Relaxed surfaces of BaNiTeO6 (P312)

Miller indices refer to the conventional cell with roughly a = 5.0 Å, c = 5.8 Å. A slab's termination, or an adsorbate's site, needn't be the most stable one. Unless it was free, the lattice is the bulk crystal's, which may come from another functional.

A (11-22) slab (6 Ba, 6 Ni, 36 O and 6 Te atoms), relaxed in r2SCAN+rVV10 with the first 26 atoms held:
54
Lattice="7.6951 0 0 0 8.7064 0 0 0 27.0191" pbc="T T F"
O 0.639 0.037 11.507
O 5.673 5.993 11.706
Ba 3.284 0 11.754
Ni 7.131 1.451 11.754
O 0.853 2.677 11.755
O 5.714 2.677 11.754
O 0.894 5.993 11.803
Te 7.131 7.255 11.754
O 5.928 0.037 12.002
O 2.281 4.39 13.41
O 7.315 1.64 13.609
O 2.536 1.64 13.706
Te 1.078 2.902 13.657
Ba 4.925 4.353 13.657
Ni 1.078 5.804 13.657
O 2.494 7.03 13.658
O 7.356 7.03 13.657
O 7.57 4.39 13.905
O 3.922 0.037 15.313
O 1.261 5.993 15.512
Ba 6.567 0 15.56
Ni 2.72 1.451 15.56
O 1.303 2.677 15.56
O 4.136 2.677 15.561
O 4.178 5.993 15.609
Te 2.72 7.255 15.56
O 4.533 8.478 7.069
O 2.269 5.975 7.69
O 5.344 2.229 8.032
O 5.216 6.012 7.987
Ba 7.233 8.641 7.967
Te 3.631 7.122 8.076
Ni 3.938 1.077 8.305
O 2.495 8.631 8.532
O 6.678 4.35 9.59
Te 5.444 2.892 9.842
Ni 5.489 5.792 9.837
O 6.924 7.029 9.843
O 6.899 1.572 9.931
O 3.728 1.961 9.898
Ba 1.634 4.326 9.866
O 4.094 7.016 9.923
O 4.278 4.437 10.023
O 1.512 0.044 15.753
O 5.636 4.383 17.103
O 2.963 1.628 17.435
Te 4.443 2.871 17.393
Ba 0.611 4.367 17.436
Ni 4.424 5.785 17.421
O 2.952 6.957 17.46
O 5.788 6.974 17.696
O 5.877 1.823 17.808
O 3.32 4.298 17.99
O 5.413 6.396 18.881

A (2-1-12) slab (6 Ba, 6 Ni, 36 O and 6 Te atoms), relaxed in r2SCAN+rVV10:
54
Lattice="7.6951 0 0 0 8.7064 0 0 0 26.8138" pbc="T T F"
O 2.476 0.731 6.959
O 1.603 1.567 7.403
Te 0.94 7.103 8.636
O 2.77 6.548 8.722
Ni 0.665 1.598 8.831
Ba 4.491 8.468 8.844
O 6.58 1.847 9.12
O 6.68 7.3 9.328
O 6.356 4.617 9.441
O 1.479 0.082 9.473
O 0.857 2.739 10.255
O 0.799 6.065 10.26
Ba 2.921 4.58 10.536
Te 6.657 3.126 10.613
Ni 6.708 6.015 10.652
O 4.797 2.853 11.033
O 4.879 6.253 11.024
O 4.583 0.228 11.331
O 7.016 4.554 11.832
O 6.774 1.793 12.012
O 6.875 7.23 12.083
Ba 1.185 0.203 12.308
Ni 4.979 1.653 12.459
Te 5.015 7.462 12.514
O 3.167 1.847 12.861
O 3.152 7.247 12.974
O 2.946 4.622 13.158
O 5.363 0.269 13.656
O 5.158 2.894 13.84
O 5.142 6.2 13.953
Te 3.294 3.109 14.3
Ni 3.33 6.006 14.355
Ba 7.124 4.557 14.505
O 1.434 2.877 14.73
O 1.535 6.146 14.802
O 1.293 0.201 14.982
O 3.726 4.581 15.483
O 3.43 1.9 15.79
O 3.512 7.207 15.78
Ni 1.602 1.662 16.161
Te 1.652 7.479 16.201
Ba 5.389 0.227 16.278
O 7.51 1.712 16.554
O 7.452 7.092 16.559
O 6.831 4.435 17.341
O 1.954 0.264 17.373
O 1.63 2.947 17.485
O 1.729 6.2 17.694
Ba 3.818 4.115 17.97
Ni 7.644 5.951 17.982
O 5.54 2.195 18.092
Te 7.369 2.75 18.178
O 6.707 5.92 19.41
O 5.833 5.084 19.855

A (11-22) slab (9 Ba, 9 Ni, 54 O and 9 Te atoms), relaxed in r2SCAN+rVV10 with the first 35 atoms held:
81
Lattice="7.6951 0 0 0 8.7064 0 0 0 32.7281" pbc="T T F"
O 2.281 4.39 13.41
O 7.315 1.64 13.609
O 2.536 1.64 13.706
Te 1.078 2.902 13.657
Ba 4.925 4.353 13.657
Ni 1.078 5.804 13.657
O 2.494 7.03 13.658
O 7.356 7.03 13.657
O 7.57 4.39 13.905
O 3.922 0.037 15.313
O 1.261 5.993 15.512
Ba 6.567 0 15.56
Ni 2.72 1.451 15.56
O 1.303 2.677 15.56
O 4.136 2.677 15.561
O 4.178 5.993 15.609
Te 2.72 7.255 15.56
O 1.517 0.037 15.808
O 5.564 4.39 17.216
O 2.903 1.64 17.415
O 5.819 1.64 17.512
Te 4.361 2.902 17.463
Ba 0.514 4.353 17.463
Ni 4.361 5.804 17.463
O 2.945 7.03 17.463
O 5.778 7.03 17.464
O 3.158 4.39 17.711
O 7.206 0.037 19.119
O 4.545 5.993 19.318
Ba 2.156 0 19.366
Ni 6.003 1.451 19.366
O 4.586 2.677 19.366
O 7.42 2.677 19.367
O 7.461 5.993 19.415
Te 6.003 7.255 19.366
O 4.501 8.483 7.051
O 2.292 5.971 7.715
Ba 7.197 8.628 7.946
O 5.349 2.218 8.005
O 5.247 6.053 7.98
Te 3.642 7.131 8.099
Ni 3.929 1.083 8.291
O 2.498 8.631 8.564
O 6.701 4.34 9.549
Te 5.453 2.895 9.809
Ni 5.527 5.794 9.822
O 6.961 7.031 9.842
O 6.887 1.552 9.926
O 3.716 1.998 9.863
Ba 1.652 4.319 9.863
O 4.139 7.032 9.94
O 4.302 4.453 9.982
O 0.628 0.04 11.553
Ba 3.241 0.085 11.722
O 0.838 2.676 11.749
O 5.689 2.679 11.718
O 5.743 5.933 11.684
Ni 7.11 1.44 11.759
O 0.916 5.989 11.792
Te 7.143 7.245 11.758
O 5.91 0.011 11.991
O 4.805 0.033 19.625
O 1.188 4.392 20.975
O 1.482 1.694 21.148
O 1.403 6.958 21.097
O 6.224 1.62 21.239
Ni 7.677 5.775 21.245
Te 7.691 2.896 21.279
O 6.257 7.034 21.286
Ba 3.839 4.352 21.355
O 6.481 4.377 21.52
O 2.946 8.683 22.484
Ni 1.814 1.389 22.949
Te 1.761 7.208 22.928
Ba 5.524 0.025 23.122
O 0.381 2.589 23.14
O 0.314 5.964 23.098
O 3.271 2.478 23.276
O 3.207 6.213 23.424
O 0.684 8.658 23.531
O 2.889 1.807 24.416
